Relaxed surfaces of ScAl2Ge2 (P-3m1)

Miller indices refer to the conventional cell with roughly a = 4.1 Å, c = 6.5 Å. A slab's termination, or an adsorbate's site, needn't be the most stable one. Unless it was free, the lattice is the bulk crystal's, which may come from another functional.

A (01-12) slab (12 Al, 12 Ge and 6 Sc atoms), relaxed in r2SCAN:
30
Lattice="4.1626 0 0 0 9.6311 0 0 0 27.6041" pbc="T T F"
Ge 2.081 2.215 7.42
Al 0 3.691 7.529
Al 0 6.344 7.721
Sc 0 0.469 7.907
Ge 2.081 7.862 7.917
Ge 0 4.758 9.934
Al 2.081 6.191 9.944
Sc 2.081 2.881 10.159
Al 2.081 9.084 10.18
Ge 0 0.839 10.59
Ge 2.081 7.37 12.193
Al 0 8.738 12.471
Sc 0 5.45 12.627
Al 0 2.12 12.725
Ge 2.081 3.483 12.978
Ge 0 0.379 14.627
Al 2.081 1.742 14.879
Sc 2.081 8.043 14.977
Al 2.081 4.755 15.133
Ge 0 6.123 15.411
Ge 2.081 3.023 17.014
Sc 0 0.981 17.445
Al 0 4.409 17.424
Al 0 7.302 17.66
Ge 2.081 8.735 17.67
Sc 2.081 3.393 19.697
Ge 0 5.631 19.687
Al 2.081 7.149 19.883
Al 2.081 0.171 20.075
Ge 0 1.647 20.184

A (01-11) slab (10 Al, 10 Ge and 5 Sc atoms), relaxed in r2SCAN:
25
Lattice="4.1626 0 0 -2.0813 7.3329 0 0 0 29.4287" pbc="T T F"
Al 2.081 4.287 7.779
Ge 0 5.538 8.058
Ge 2.081 1.928 8.467
Sc 0 0.101 8.693
Al 0 3.136 9.383
Al 0 5.971 10.57
Ge 2.081 7.162 11.367
Sc 2.081 1.809 11.521
Ge 0 3.756 11.838
Al 2.081 4.914 12.59
Al 0 0.396 13.763
Ge 2.081 1.604 14.403
Sc 0 3.544 14.714
Ge 2.081 5.485 15.026
Al 0 6.693 15.666
Al 2.081 2.175 16.838
Ge 0 3.333 17.591
Sc 2.081 5.28 17.908
Ge 0 7.26 18.061
Al 0 1.118 18.858
Al 0 3.953 20.046
Sc 0 6.988 20.736
Ge 2.081 5.161 20.962
Ge 0 1.551 21.371
Al 2.081 2.802 21.65

A (01-13) slab (12 Al, 12 Ge and 6 Sc atoms), relaxed in r2SCAN:
30
Lattice="4.1626 0 0 -2.0813 12.5592 0 0 0 25.542" pbc="T T F"
Ge 2.081 1.935 7.435
Al 0 3.261 7.647
Sc 0 0.298 8.279
Ge 0 10.794 8.682
Al 2.081 9.298 8.774
Al 2.081 6.673 8.993
Ge 0 5.233 9.12
Sc 2.081 3.28 10.011
Al 0 12.428 10.684
Ge 0 1.307 10.793
Al 0 9.502 10.964
Ge 2.081 8.088 11.191
Sc 0 6.274 11.757
Al 0 3.041 12.588
Ge 2.081 4.451 12.598
Ge 0 11.07 12.944
Al 2.081 12.48 12.954
Sc 2.081 9.247 13.785
Ge 0 7.433 14.351
Al 2.081 6.019 14.578
Ge 0 1.655 14.749
Al 2.081 3.093 14.858
Sc 0 12.241 15.531
Ge 2.081 10.288 16.422
Al 0 8.848 16.549
Al 0 6.223 16.768
Ge 2.081 4.727 16.86
Sc 0 2.663 17.263
Al 2.081 12.26 17.895
Ge 2.081 1.027 18.107

A (0001) slab (4 Al, 4 Ge and 2 Sc atoms), relaxed in r2SCAN:
10
Lattice="4.1626 0 0 -2.0813 3.6049 0 0 0 25.7886" pbc="T T F"
Al 0 2.403 7.558
Ge 2.081 1.202 7.924
Sc 0 0 9.719
Ge 0 2.403 11.257
Al 2.081 1.202 11.948
Al 0 2.403 13.84
Ge 2.081 1.202 14.532
Sc 0 0 16.07
Ge 0 2.403 17.865
Al 2.081 1.202 18.23
